Relaxed point defects in Y7Te6Ni4Sb3 (P31m)

Each is one defect in a periodic cell, named by the atoms that it adds and removes. Nearby atoms may have rearranged, and its site needn't be the most stable one. Unless it was free, the lattice is the bulk crystal's, which may come from another functional.

One Y vacancy (Ni12Sb9Te18Y20, charge -3), loosely relaxed in r2SCAN+rVV10:
59
Lattice="7.6598 0 -10.7618 -3.8299 6.6336 -10.7618 3.8299 6.6336 10.7618" pbc="T T T"
Sb 3.832 6.634 -16.129
Y 6.34 2.289 -14.237
Y -1.189 6.634 -14.23
Y 6.339 10.98 -14.239
Ni 3.836 6.635 -13.554
Te 5.053 4.534 -12.508
Te 1.408 6.635 -12.518
Te 5.053 8.738 -12.506
Y 3.831 6.635 -10.656
Te 6.38 2.217 -8.975
Te 2.548 4.419 -8.982
Te -1.272 6.636 -8.979
Te 6.382 6.636 -8.976
Te 2.55 8.851 -8.98
Te 6.379 11.053 -8.975
Y 5.117 4.404 -7.327
Y 1.25 6.635 -7.336
Y 5.117 8.868 -7.324
Ni 6.393 2.187 -6.196
Ni 2.554 4.427 -6.191
Ni -1.308 6.634 -6.195
Ni 6.371 6.635 -6.191
Ni 2.555 8.842 -6.19
Ni 6.394 11.083 -6.197
Sb 3.85 2.191 -5.464
Sb -0.025 4.429 -5.467
Sb 7.672 4.4 -5.467
Sb -0.023 8.841 -5.467
Sb 7.673 8.869 -5.466
Sb 3.849 11.078 -5.465
Sb 3.828 6.634 -5.363
Y 6.325 2.328 -3.514
Y 2.456 4.252 -3.497
Y -1.141 6.636 -3.511
Y 6.576 6.634 -3.49
Y 2.456 9.015 -3.494
Y 6.324 10.942 -3.515
Ni 3.825 6.633 -2.793
Te 5.049 4.532 -1.773
Te 1.405 6.633 -1.77
Te 5.048 8.737 -1.774
Te 1.209 2.089 -1.743
Te 9.077 6.635 -1.743
Te 1.209 11.179 -1.742
Y 3.83 6.634 0.088
Te 2.553 4.426 1.765
Te 6.381 6.639 1.769
Te 2.556 8.844 1.767
Y 1.255 2.177 3.358
Y 5.108 4.424 3.449
Y 1.273 6.635 3.446
Y 8.976 6.635 3.355
Y 1.256 11.093 3.357
Y 5.108 8.848 3.452
Ni 2.564 4.445 4.547
Ni 6.356 6.635 4.546
Ni 2.564 8.824 4.547
Sb 3.83 6.634 5.394
Ni 3.83 6.634 7.933

One Y vacancy (Ni12Sb9Te18Y20, charge -2, atomic moments summing to 0.8 μB), loosely relaxed in r2SCAN+rVV10:
59
Lattice="7.6598 0 -10.7618 -3.8299 6.6336 -10.7618 3.8299 6.6336 10.7618" pbc="T T T"
Sb 3.829 6.635 -16.122
Y 6.317 2.338 -14.236
Y -1.129 6.635 -14.229
Y 6.316 10.93 -14.238
Ni 3.833 6.635 -13.545
Te 5.046 4.538 -12.503
Te 1.413 6.634 -12.511
Te 5.047 8.732 -12.501
Y 3.833 6.635 -10.637
Te 6.382 2.218 -8.977
Te 2.548 4.419 -8.986
Te -1.275 6.635 -8.981
Te 6.384 6.636 -8.979
Te 2.551 8.851 -8.986
Te 6.383 11.054 -8.976
Y 5.12 4.401 -7.335
Y 1.25 6.635 -7.343
Y 5.121 8.87 -7.333
Ni 6.395 2.186 -6.192
Ni 2.56 4.434 -6.199
Ni -1.307 6.634 -6.19
Ni 6.371 6.635 -6.2
Ni 2.56 8.835 -6.199
Ni 6.395 11.084 -6.192
Sb 3.847 2.193 -5.466
Sb -0.022 4.43 -5.469
Sb 7.668 4.403 -5.468
Sb -0.021 8.84 -5.469
Sb 7.669 8.867 -5.468
Sb 3.846 11.076 -5.466
Sb 3.828 6.635 -5.37
Y 6.324 2.329 -3.505
Y 2.465 4.266 -3.507
Y -1.139 6.636 -3.505
Y 6.561 6.635 -3.499
Y 2.466 9.002 -3.505
Y 6.323 10.941 -3.505
Ni 3.825 6.634 -2.793
Te 1.201 2.078 -1.78
Te 5.044 4.539 -1.769
Te 1.408 6.634 -1.769
Te 9.088 6.633 -1.777
Te 5.045 8.73 -1.769
Te 1.201 11.19 -1.779
Y 3.828 6.634 0.102
Te 2.551 4.427 1.776
Te 6.375 6.636 1.784
Te 2.554 8.845 1.776
Y 1.254 2.174 3.356
Y 5.111 4.415 3.448
Y 1.272 6.636 3.446
Y 8.981 6.635 3.352
Y 5.111 8.856 3.45
Y 1.255 11.095 3.356
Ni 2.567 4.449 4.55
Ni 6.353 6.635 4.552
Ni 2.569 8.82 4.551
Sb 3.828 6.634 5.404
Ni 3.816 6.632 7.991

One Sb vacancy (Ni12Sb8Te18Y21, charge -1), relaxed in r2SCAN+rVV10:
59
Lattice="7.6598 0 -10.7618 -3.8299 6.6336 -10.7618 3.8299 6.6336 10.7618" pbc="T T T"
Sb 3.822 6.592 -16.132
Y 6.314 2.33 -14.272
Y -1.127 6.635 -14.271
Y 6.391 10.935 -14.311
Ni 3.837 6.61 -13.558
Te 5.003 8.768 -12.588
Te 5.053 4.518 -12.519
Te 1.409 6.627 -12.515
Y 7.651 0.053 -10.641
Y 3.869 6.611 -10.64
Te 6.352 2.234 -8.996
Te 6.42 6.622 -8.983
Te 2.547 8.84 -9.013
Te 6.382 11.059 -9.013
Te 2.682 4.402 -8.921
Te -1.302 6.716 -8.946
Y 1.282 6.613 -7.355
Y 5.11 8.862 -7.355
Y 8.841 2.276 -7.193
Y 8.892 6.599 -7.223
Y 5.298 4.424 -7.128
Ni 6.323 2.056 -6.199
Ni 2.591 4.442 -6.191
Ni -1.305 6.64 -6.193
Ni 6.294 6.78 -6.218
Ni 2.558 8.826 -6.228
Ni 6.38 11.079 -6.234
Sb 3.791 2.186 -5.468
Sb 0.01 4.428 -5.476
Sb 0.006 8.823 -5.478
Sb 7.667 8.891 -5.463
Sb 3.822 11.054 -5.487
Sb 3.811 6.649 -5.377
Y 6.286 2.27 -3.585
Y 6.511 6.685 -3.589
Y 2.493 4.297 -3.517
Y -1.15 6.631 -3.509
Y 2.491 8.966 -3.52
Y 6.311 10.937 -3.525
Ni 3.815 6.631 -2.807
Te 1.225 2.115 -1.759
Te 5.096 4.543 -1.832
Te 1.396 6.631 -1.771
Te 9.055 6.577 -1.834
Te 5.047 8.724 -1.767
Te 1.218 11.166 -1.755
Y 3.801 6.621 0.099
Te 6.375 6.635 1.748
Te 2.489 4.409 1.8
Te 2.513 8.804 1.803
Y 5.11 4.413 3.399
Y 8.92 6.629 3.413
Y 5.108 8.861 3.413
Y 1.278 11.07 3.421
Ni 2.714 4.443 4.546
Ni 6.34 6.62 4.538
Ni 2.566 8.831 4.571
Sb 3.835 6.648 5.39
Ni 3.846 6.646 7.959

One Sb vacancy (Ni12Sb8Te18Y21, charge -2, atomic moments summing to 0.6 μB), relaxed in r2SCAN+rVV10:
59
Lattice="7.6598 0 -10.7618 -3.8299 6.6336 -10.7618 3.8299 6.6336 10.7618" pbc="T T T"
Sb 3.819 6.595 -16.142
Y 6.313 2.323 -14.283
Y -1.139 6.641 -14.277
Y 6.375 10.941 -14.339
Ni 3.841 6.613 -13.565
Te 5.012 8.77 -12.598
Te 5.056 4.513 -12.533
Te 1.407 6.627 -12.528
Y 7.653 0.058 -10.644
Y 3.872 6.61 -10.647
Te 6.36 2.239 -8.999
Te 6.413 6.64 -8.988
Te 2.548 8.838 -9.011
Te 6.387 11.064 -9.01
Te 2.683 4.408 -8.91
Te -1.304 6.723 -8.943
Y 1.278 6.62 -7.341
Y 5.105 8.863 -7.343
Y 8.839 2.313 -7.164
Y 8.87 6.533 -7.165
Y 5.308 4.431 -7.113
Ni 6.325 2.064 -6.196
Ni 2.591 4.442 -6.188
Ni -1.305 6.64 -6.193
Ni 6.294 6.774 -6.21
Ni 2.56 8.829 -6.229
Ni 6.378 11.081 -6.235
Sb 3.793 2.184 -5.464
Sb 0.007 4.424 -5.474
Sb 0.02 8.821 -5.468
Sb 7.663 8.891 -5.463
Sb 3.824 11.057 -5.483
Sb 3.809 6.659 -5.379
Y 6.294 2.279 -3.597
Y 6.51 6.67 -3.603
Y 2.497 4.297 -3.524
Y -1.15 6.636 -3.519
Y 2.484 8.962 -3.525
Y 6.317 10.935 -3.534
Ni 3.809 6.629 -2.807
Te 1.223 2.125 -1.765
Te 5.1 4.542 -1.839
Te 1.388 6.627 -1.779
Te 9.052 6.581 -1.839
Te 5.044 8.728 -1.779
Te 1.22 11.165 -1.764
Y 3.794 6.617 0.099
Te 2.513 4.407 1.78
Te 6.371 6.634 1.752
Te 2.506 8.775 1.821
Y 5.108 4.414 3.413
Y 8.923 6.635 3.417
Y 5.107 8.856 3.427
Y 1.281 11.065 3.429
Ni 6.349 6.625 4.537
Ni 2.711 4.438 4.555
Ni 2.562 8.821 4.57
Sb 3.852 6.646 5.385
Ni 3.842 6.65 7.959

One Te vacancy (Ni12Sb9Te17Y21, charge +2), relaxed in r2SCAN+rVV10:
59
Lattice="7.6598 0 -10.7618 -3.8299 6.6336 -10.7618 3.8299 6.6336 10.7618" pbc="T T T"
Sb 3.836 6.635 -16.137
Y 6.303 2.336 -14.276
Y -1.141 6.635 -14.266
Y 6.302 10.934 -14.275
Ni 3.824 6.633 -13.55
Te 1.403 6.633 -12.552
Te 5.036 4.529 -12.529
Te 5.035 8.739 -12.53
Y 3.806 6.633 -10.64
Te 6.459 2.202 -8.97
Te 2.487 4.439 -8.985
Te 6.377 6.635 -9.006
Te 2.487 8.83 -8.984
Te 6.459 11.067 -8.97
Y 5.098 4.416 -7.351
Y 5.098 8.854 -7.351
Y 1.264 6.636 -7.282
Ni 6.415 2.187 -6.202
Ni 2.56 4.449 -6.194
Ni 6.351 6.634 -6.234
Ni 2.56 8.819 -6.193
Ni 6.414 11.082 -6.201
Ni -1.298 6.634 -6.072
Sb 3.838 2.214 -5.471
Sb 0.005 4.439 -5.455
Sb 7.657 4.425 -5.484
Sb 0.007 8.829 -5.456
Sb 7.658 8.843 -5.484
Sb 3.838 11.055 -5.471
Sb 3.819 6.634 -5.376
Y 6.309 2.354 -3.499
Y 2.517 4.282 -3.477
Y 6.496 6.635 -3.539
Y 2.52 8.986 -3.476
Y 6.308 10.913 -3.5
Y -1.089 6.635 -3.366
Ni 3.84 6.633 -2.8
Te 5.056 4.535 -1.754
Te 1.439 6.634 -1.751
Te 9.004 6.635 -1.8
Te 5.057 8.731 -1.753
Te 1.207 2.078 -1.735
Te 1.207 11.191 -1.735
Y 11.331 6.634 -0.004
Y 3.855 6.633 0.126
Te 2.557 4.369 1.769
Te 6.413 6.635 1.771
Te 2.559 8.896 1.767
Y 5.113 4.432 3.438
Y 1.283 6.634 3.396
Y 8.948 6.636 3.427
Y 5.113 8.838 3.44
Y 1.314 2.2 3.483
Y 1.314 11.07 3.482
Ni 2.565 4.431 4.554
Ni 6.367 6.634 4.566
Ni 2.563 8.837 4.553
Sb 3.821 6.634 5.383
Ni 3.8 6.634 7.945

One Te vacancy (Ni12Sb9Te17Y21, charge +1, atomic moments summing to 0.5 μB), relaxed in r2SCAN+rVV10:
59
Lattice="7.6598 0 -10.7618 -3.8299 6.6336 -10.7618 3.8299 6.6336 10.7618" pbc="T T T"
Sb 3.836 6.634 -16.112
Y 6.306 2.341 -14.274
Y -1.142 6.634 -14.27
Y 6.305 10.927 -14.275
Ni 3.817 6.634 -13.54
Te 5.034 4.521 -12.511
Te 1.382 6.633 -12.524
Te 5.033 8.748 -12.511
Y 3.809 6.633 -10.649
Te 6.451 2.205 -8.974
Te 2.492 4.434 -8.984
Te 6.388 6.635 -9.004
Te 2.493 8.834 -8.982
Te 6.453 11.065 -8.972
Y 5.1 4.42 -7.343
Y -2.507 4.468 -7.291
Y 1.235 6.635 -7.297
Y -2.507 8.802 -7.289
Y 5.101 8.85 -7.343
Ni 6.416 2.19 -6.203
Ni 2.559 4.449 -6.199
Ni 6.355 6.635 -6.234
Ni 2.559 8.819 -6.198
Ni 6.415 11.079 -6.202
Ni -1.291 6.634 -6.098
Sb 3.842 2.214 -5.47
Sb 7.664 4.419 -5.486
Sb 7.666 8.85 -5.485
Sb 3.842 11.054 -5.47
Sb 0.013 4.425 -5.444
Sb 3.82 6.634 -5.38
Sb 0.014 8.844 -5.444
Y 6.313 2.338 -3.501
Y 2.505 4.292 -3.492
Y 6.494 6.635 -3.54
Y 2.505 8.976 -3.49
Y 6.313 10.93 -3.503
Y -1.128 6.635 -3.417
Ni 3.835 6.634 -2.808
Te 5.056 4.535 -1.758
Te 9.019 6.636 -1.79
Te 5.056 8.733 -1.757
Te 1.221 2.081 -1.732
Te 1.424 6.633 -1.75
Te 1.22 11.188 -1.732
Y 11.353 6.634 0.012
Y 3.846 6.633 0.109
Te 2.555 4.373 1.775
Te 6.416 6.634 1.773
Te 2.553 8.893 1.774
Y 5.112 4.432 3.44
Y 1.281 6.634 3.406
Y 8.951 6.635 3.432
Y 5.111 8.838 3.44
Ni 2.562 4.427 4.554
Ni 6.367 6.634 4.566
Ni 2.562 8.84 4.554
Sb 3.824 6.634 5.385
Ni 3.808 6.634 7.948

One interstitial Y atom (Ni12Sb9Te18Y22, charge +3), relaxed in r2SCAN+rVV10:
61
Lattice="7.6598 0 -10.7618 -3.8299 6.6336 -10.7618 3.8299 6.6336 10.7618" pbc="T T T"
Sb 3.827 6.663 -16.126
Y 6.316 2.331 -14.252
Y -1.122 6.649 -14.273
Y 6.3 10.963 -14.309
Ni 3.837 6.661 -13.55
Te 5.049 4.542 -12.515
Te 1.401 6.652 -12.521
Te 5.081 8.741 -12.491
Y 7.65 0.098 -10.644
Y 3.756 6.58 -10.643
Te 6.352 2.247 -8.984
Te 2.541 4.384 -8.985
Te -1.279 6.619 -9.005
Te 6.413 6.637 -9.009
Te 2.569 8.855 -9.007
Te 6.369 11.03 -9.014
Y 1.267 6.642 -7.364
Y 5.094 4.426 -7.315
Y 5.081 8.833 -7.277
Ni 6.383 2.198 -6.201
Ni 2.563 4.433 -6.204
Ni -1.308 6.637 -6.21
Ni 6.362 6.635 -6.185
Ni 2.566 8.821 -6.207
Ni 6.391 11.076 -6.184
Sb 3.833 2.213 -5.464
Sb 0.017 4.428 -5.473
Sb 7.656 4.415 -5.472
Sb 0.003 8.847 -5.475
Sb 7.662 8.848 -5.46
Sb 3.824 11.068 -5.473
Sb 3.81 6.621 -5.365
Y 6.3 2.342 -3.515
Y 2.489 4.286 -3.519
Y -1.154 6.606 -3.549
Y 6.518 6.64 -3.483
Y 2.516 8.972 -3.546
Y 6.314 10.939 -3.49
Ni 3.806 6.635 -2.786
Te 1.232 2.102 -1.761
Te 5.035 4.524 -1.76
Te 9.069 6.631 -1.751
Te 1.387 6.655 -1.735
Te 5.035 8.737 -1.746
Te 1.207 11.139 -1.728
Y 0.004 8.839 -0.015
Y 3.911 6.597 0.118
Te 2.538 4.434 1.758
Te 6.423 6.643 1.775
Te 2.536 8.877 1.752
Y 1.282 2.22 3.406
Y 5.11 4.416 3.404
Y 8.939 6.647 3.441
Y 5.116 8.835 3.448
Y 1.305 6.621 3.485
Y 1.277 11.093 3.489
Ni 2.565 4.449 4.554
Ni 6.367 6.643 4.562
Ni 2.563 8.831 4.571
Sb 3.857 6.624 5.398
Ni 3.846 6.617 7.974

One interstitial Y atom (Ni12Sb9Te18Y22, charge +2, atomic moments summing to 0.6 μB), relaxed in r2SCAN+rVV10:
61
Lattice="7.6598 0 -10.7618 -3.8299 6.6336 -10.7618 3.8299 6.6336 10.7618" pbc="T T T"
Sb 3.823 6.659 -16.129
Y 6.322 2.337 -14.253
Y -1.118 6.651 -14.277
Y 6.304 10.96 -14.306
Ni 3.83 6.665 -13.547
Te 5.052 4.544 -12.518
Te 1.398 6.653 -12.515
Te 5.067 8.768 -12.482
Y 3.777 6.594 -10.653
Y 7.651 0.083 -10.642
Te 6.351 2.238 -8.983
Te 2.55 4.388 -8.989
Te -1.279 6.615 -9
Te 6.419 6.629 -9.019
Te 2.561 8.85 -9.003
Te 6.349 11.028 -9.027
Y 1.266 6.633 -7.354
Y 5.098 4.428 -7.309
Y 5.088 8.831 -7.286
Ni 6.383 2.199 -6.205
Ni 2.564 4.433 -6.202
Ni -1.308 6.639 -6.205
Ni 6.367 6.637 -6.182
Ni 2.567 8.82 -6.211
Ni 6.388 11.076 -6.179
Sb 3.833 2.213 -5.463
Sb 0.01 4.427 -5.467
Sb 7.657 4.414 -5.473
Sb 0.003 8.847 -5.474
Sb 7.663 8.851 -5.455
Sb 3.823 11.064 -5.472
Sb 3.818 6.621 -5.367
Y 6.298 2.343 -3.511
Y 2.49 4.3 -3.518
Y -1.155 6.621 -3.531
Y 6.518 6.634 -3.482
Y 2.514 8.96 -3.546
Y 6.312 10.943 -3.491
Ni 3.816 6.632 -2.787
Te 1.239 2.1 -1.758
Te 9.072 6.633 -1.755
Te 1.377 6.653 -1.754
Te 5.047 4.526 -1.749
Te 5.039 8.745 -1.746
Te 1.22 11.14 -1.736
Y 0.023 8.824 -0.021
Y 3.88 6.616 0.114
Te 2.53 4.428 1.758
Te 6.418 6.637 1.765
Te 2.536 8.878 1.761
Y 1.279 2.213 3.415
Y 5.109 4.421 3.402
Y 8.935 6.639 3.441
Y 5.111 8.834 3.443
Y 1.306 6.625 3.481
Y 1.269 11.085 3.482
Ni 2.565 4.447 4.554
Ni 6.367 6.641 4.559
Ni 2.561 8.836 4.578
Sb 3.855 6.625 5.395
Ni 3.85 6.617 7.974

One interstitial Sb atom (Ni12Sb10Te18Y21, charge +1), loosely relaxed in r2SCAN+rVV10:
61
Lattice="7.6598 0 -10.7618 -3.8299 6.6336 -10.7618 3.8299 6.6336 10.7618" pbc="T T T"
Sb 3.827 6.629 -16.109
Y 6.338 2.333 -14.248
Y 6.36 10.951 -14.238
Ni 3.815 6.59 -13.554
Te 4.933 8.708 -12.599
Te 5.055 4.519 -12.505
Te 1.409 6.659 -12.509
Sb 7.302 9.735 -11.137
Y 7.619 13.138 -10.695
Y 3.812 6.586 -10.621
Te 6.405 2.171 -9.007
Te 2.547 4.401 -8.991
Te -1.306 6.572 -8.986
Te 6.386 6.643 -8.97
Te 2.573 8.843 -8.983
Te 6.263 11.087 -8.801
Y 5.141 4.407 -7.364
Y 5.088 0.056 -7.271
Y 1.261 6.63 -7.343
Y 5.085 8.793 -7.23
Ni 6.401 2.192 -6.208
Ni 2.562 4.438 -6.221
Ni -1.309 6.611 -6.184
Ni 6.366 6.602 -6.168
Ni 2.558 8.798 -6.196
Ni 6.37 11.065 -6.122
Sb 3.83 2.266 -5.514
Sb 0.016 4.409 -5.467
Sb 7.679 4.4 -5.453
Sb 0.005 8.832 -5.453
Sb 3.829 6.578 -5.365
Sb 7.665 8.821 -5.417
Sb 3.824 11.075 -5.437
Y 2.781 0.172 -3.573
Y 6.266 2.335 -3.544
Y 2.475 4.277 -3.493
Y -1.13 6.593 -3.512
Y 6.53 6.594 -3.483
Y 2.532 8.896 -3.544
Y 6.291 10.906 -3.449
Ni 3.843 6.586 -2.798
Te 1.543 11.285 -1.929
Te 1.417 6.596 -1.768
Te 9.094 6.64 -1.791
Te 1.216 2.103 -1.715
Te 5.046 4.492 -1.748
Te 5.055 8.694 -1.744
Y 3.832 6.599 0.112
Te 2.554 4.396 1.791
Te 6.406 6.628 1.767
Te 2.541 8.832 1.797
Y 1.286 2.19 3.428
Y 5.118 4.415 3.438
Y 5.095 8.836 3.42
Y 1.28 6.613 3.461
Y 1.265 11.033 3.504
Ni 6.361 6.658 4.537
Ni 2.579 4.425 4.587
Ni 2.563 8.813 4.588
Sb 3.853 6.629 5.394
Ni 3.917 6.614 7.962

One interstitial Sb atom (Ni12Sb10Te18Y21, charge +3), loosely relaxed in r2SCAN+rVV10:
61
Lattice="7.6598 0 -10.7618 -3.8299 6.6336 -10.7618 3.8299 6.6336 10.7618" pbc="T T T"
Sb 3.829 6.664 -16.128
Y -1.11 6.673 -14.282
Y 6.297 10.959 -14.313
Y 6.315 2.334 -14.246
Ni 3.844 6.662 -13.552
Te 5.051 4.543 -12.518
Te 1.399 6.658 -12.531
Te 5.051 8.756 -12.509
Y 7.652 0.097 -10.648
Y 3.749 6.587 -10.646
Te 6.36 2.242 -8.985
Te 2.539 4.389 -8.981
Te -1.283 6.613 -9.003
Te 6.394 6.661 -8.99
Te 2.561 8.854 -9
Te 6.369 11.029 -8.996
Y 1.266 6.641 -7.354
Y 5.095 4.417 -7.313
Y -2.551 4.458 -7.265
Y 5.067 8.838 -7.257
Ni 6.383 2.198 -6.206
Ni 2.565 4.432 -6.199
Ni -1.308 6.636 -6.204
Ni 6.356 6.633 -6.187
Ni 2.559 8.823 -6.201
Ni 6.391 11.081 -6.186
Sb 3.834 2.215 -5.472
Sb 0.014 4.424 -5.466
Sb 7.654 4.413 -5.472
Sb 0.002 8.847 -5.471
Sb 7.663 8.846 -5.453
Sb 3.825 11.078 -5.467
Sb 3.807 6.617 -5.365
Y 2.525 8.969 -3.553
Y 6.274 2.338 -3.53
Y 2.497 4.268 -3.524
Y -1.154 6.612 -3.547
Y 6.523 6.631 -3.483
Y 6.314 10.94 -3.484
Ni 3.805 6.63 -2.788
Te 1.234 2.098 -1.766
Te 5.035 4.515 -1.77
Te 1.392 6.648 -1.753
Te 9.07 6.627 -1.759
Te 5.043 8.736 -1.757
Te 1.23 11.149 -1.753
Sb 0.024 8.861 -0.05
Y 3.918 6.587 0.111
Te 2.537 4.433 1.758
Te 6.424 6.643 1.783
Te 2.548 8.863 1.769
Y 1.284 2.218 3.41
Y 5.108 4.418 3.412
Y 8.934 6.655 3.45
Y 1.3 6.613 3.49
Y 5.128 8.839 3.462
Ni 2.564 4.447 4.557
Ni 6.368 6.645 4.566
Ni 2.564 8.828 4.57
Sb 3.853 6.622 5.398
Ni 3.851 6.604 7.976

One interstitial Sb atom (Ni12Sb10Te18Y21, charge -1), loosely relaxed in r2SCAN+rVV10:
61
Lattice="7.6598 0 -10.7618 -3.8299 6.6336 -10.7618 3.8299 6.6336 10.7618" pbc="T T T"
Sb 3.843 6.654 -16.115
Y -1.092 6.722 -14.303
Y 6.334 2.343 -14.243
Y 6.431 10.792 -14.109
Ni 3.79 6.731 -13.543
Te 5.029 4.573 -12.532
Te 1.371 6.618 -12.506
Te 4.395 9.074 -12.375
Sb 7.1 8.541 -11.855
Y 3.895 6.662 -10.652
Y -3.782 6.632 -10.647
Te 6.408 2.225 -8.997
Te 2.573 4.437 -8.984
Te -1.242 6.629 -8.954
Te 6.413 11.046 -8.959
Te 6.415 6.655 -8.912
Te 2.569 8.846 -8.927
Y 5.141 4.442 -7.317
Y 1.289 6.639 -7.303
Y 5.119 8.846 -7.269
Ni 6.391 2.19 -6.261
Ni 2.572 4.447 -6.226
Ni -1.295 6.639 -6.182
Ni 6.403 11.083 -6.163
Ni 6.379 6.625 -6.144
Ni 2.582 8.824 -6.14
Sb 3.804 2.218 -5.566
Sb 0.027 8.839 -5.47
Sb 0.006 4.444 -5.436
Sb 7.696 4.398 -5.415
Sb 7.675 8.848 -5.417
Sb 3.831 11.066 -5.44
Sb 3.855 6.629 -5.348
Y 6.147 2.308 -3.622
Y 2.521 4.271 -3.555
Y 6.563 6.607 -3.469
Y 6.303 10.963 -3.486
Y -1.163 6.718 -3.407
Y 2.452 8.928 -3.445
Ni 3.901 6.615 -2.803
Te 1.235 2.136 -1.757
Te 5.048 4.505 -1.765
Te 1.542 6.45 -1.757
Te 9.117 6.599 -1.755
Te 5.068 8.733 -1.759
Te 1.505 11.347 -1.758
Y 3.887 6.622 0.109
Te 2.559 4.434 1.805
Te 6.418 6.635 1.779
Te 2.532 8.836 1.786
Y 8.962 6.617 3.43
Y 5.081 8.856 3.421
Y 1.302 2.217 3.455
Y 5.115 4.418 3.459
Y 1.29 6.626 3.493
Y 1.292 11.059 3.476
Ni 6.361 6.641 4.527
Ni 2.583 4.434 4.628
Ni 2.572 8.829 4.597
Sb 3.841 6.618 5.426
Ni 3.87 6.643 7.984

One interstitial Sb atom (Ni12Sb10Te18Y21, charge +2, atomic moments summing to 0.6 μB), relaxed in r2SCAN+rVV10:
61
Lattice="7.6598 0 -10.7618 -3.8299 6.6336 -10.7618 3.8299 6.6336 10.7618" pbc="T T T"
Sb 3.827 6.644 -16.121
Y -1.082 6.721 -14.314
Y 6.332 10.939 -14.289
Y 6.321 2.321 -14.245
Ni 3.822 6.624 -13.552
Te 4.976 8.717 -12.564
Te 5.047 4.53 -12.51
Te 1.399 6.647 -12.512
Sb 7.455 9.247 -11.002
Y 7.666 0.06 -10.636
Y 3.786 6.584 -10.623
Te 6.376 2.235 -8.994
Te 2.537 4.39 -8.99
Te -1.275 6.599 -8.987
Te 6.415 6.667 -8.993
Te 2.568 8.854 -8.995
Te 6.339 11.059 -8.93
Y 5.112 4.436 -7.341
Y 1.274 6.635 -7.346
Y 5.085 8.821 -7.263
Ni 6.386 2.199 -6.215
Ni 2.564 4.439 -6.212
Ni -1.304 6.623 -6.19
Ni 6.365 6.622 -6.177
Ni 2.566 8.813 -6.198
Ni 6.387 11.076 -6.167
Sb 3.823 2.24 -5.5
Sb 0.014 4.41 -5.465
Sb 7.664 4.406 -5.462
Sb 0.01 8.837 -5.462
Sb 3.827 11.075 -5.461
Sb 3.829 6.606 -5.36
Sb 7.666 8.834 -5.437
Y 6.253 2.333 -3.544
Y 2.483 4.293 -3.513
Y -1.136 6.6 -3.525
Y 6.53 6.612 -3.48
Y 2.528 8.939 -3.543
Y 6.299 10.921 -3.478
Ni 3.828 6.612 -2.789
Te 1.358 11.217 -1.793
Te 1.23 2.101 -1.744
Te 5.039 4.506 -1.75
Te 1.414 6.635 -1.741
Te 9.097 6.602 -1.744
Te 5.053 8.714 -1.74
Y 3.864 6.598 0.121
Te 2.545 4.404 1.777
Te 6.414 6.636 1.77
Te 2.522 8.839 1.777
Y 1.287 2.204 3.427
Y 5.113 4.417 3.417
Y 5.1 8.837 3.427
Y 1.29 6.612 3.466
Y 8.924 6.671 3.459
Y 1.278 11.061 3.49
Ni 6.363 6.65 4.545
Ni 2.573 4.434 4.574
Ni 2.562 8.816 4.588
Sb 3.853 6.625 5.403
Ni 3.883 6.592 7.989

One interstitial Te atom (Ni12Sb9Te19Y21, charge +2), loosely relaxed in r2SCAN+rVV10:
61
Lattice="7.6598 0 -10.7618 -3.8299 6.6336 -10.7618 3.8299 6.6336 10.7618" pbc="T T T"
Sb 3.845 6.634 -16.101
Y 6.272 2.283 -14.21
Y -1.155 6.637 -14.2
Y 6.247 11.01 -14.177
Ni 3.85 6.633 -13.549
Te 5.088 4.524 -12.514
Te 1.43 6.627 -12.465
Te 5.069 8.748 -12.494
Y 3.949 6.624 -10.704
Te 2.722 4.23 -9.084
Te 6.336 2.212 -8.967
Te 6.422 6.637 -8.966
Te -1.508 6.659 -9.017
Te 2.64 8.904 -8.997
Te 6.318 11.05 -8.976
Y 1.179 6.497 -8.197
Y 8.865 2.264 -7.326
Y 5.158 4.416 -7.307
Y 5.145 8.849 -7.309
Y 8.868 11.02 -7.348
Ni 2.548 4.445 -6.178
Ni -1.261 6.64 -6.182
Ni 6.49 6.636 -6.189
Ni 2.552 8.828 -6.176
Ni 6.381 11.069 -6.153
Ni 6.382 2.2 -6.146
Sb -0.17 4.182 -5.488
Te 1.342 6.679 -5.453
Sb 3.819 2.226 -5.418
Sb 7.668 4.448 -5.418
Sb 7.67 8.83 -5.431
Sb -0.207 9.113 -5.426
Sb 3.816 11.035 -5.416
Sb 4.189 6.615 -5.268
Y 6.316 2.336 -3.457
Y 6.319 10.93 -3.466
Y 2.464 4.311 -3.442
Y -1.112 6.643 -3.44
Y 6.602 6.641 -3.378
Y 2.463 8.965 -3.424
Ni 3.881 6.633 -2.738
Te 1.189 2.11 -1.718
Te 5.055 4.509 -1.712
Te 9.019 6.661 -1.667
Te 5.055 8.758 -1.712
Te 1.184 11.172 -1.714
Te 1.437 6.629 -1.649
Y 3.877 6.628 0.14
Y 11.37 6.636 0.103
Te 2.564 4.393 1.781
Te 6.425 6.607 1.801
Te 2.573 8.881 1.771
Y 5.107 4.444 3.433
Y 1.294 6.641 3.383
Y 5.119 8.806 3.424
Y 8.931 6.633 3.493
Ni 2.495 4.541 4.545
Ni 2.508 8.742 4.532
Ni 6.36 6.628 4.63
Sb 3.811 6.635 5.425
Ni 3.805 6.644 7.999
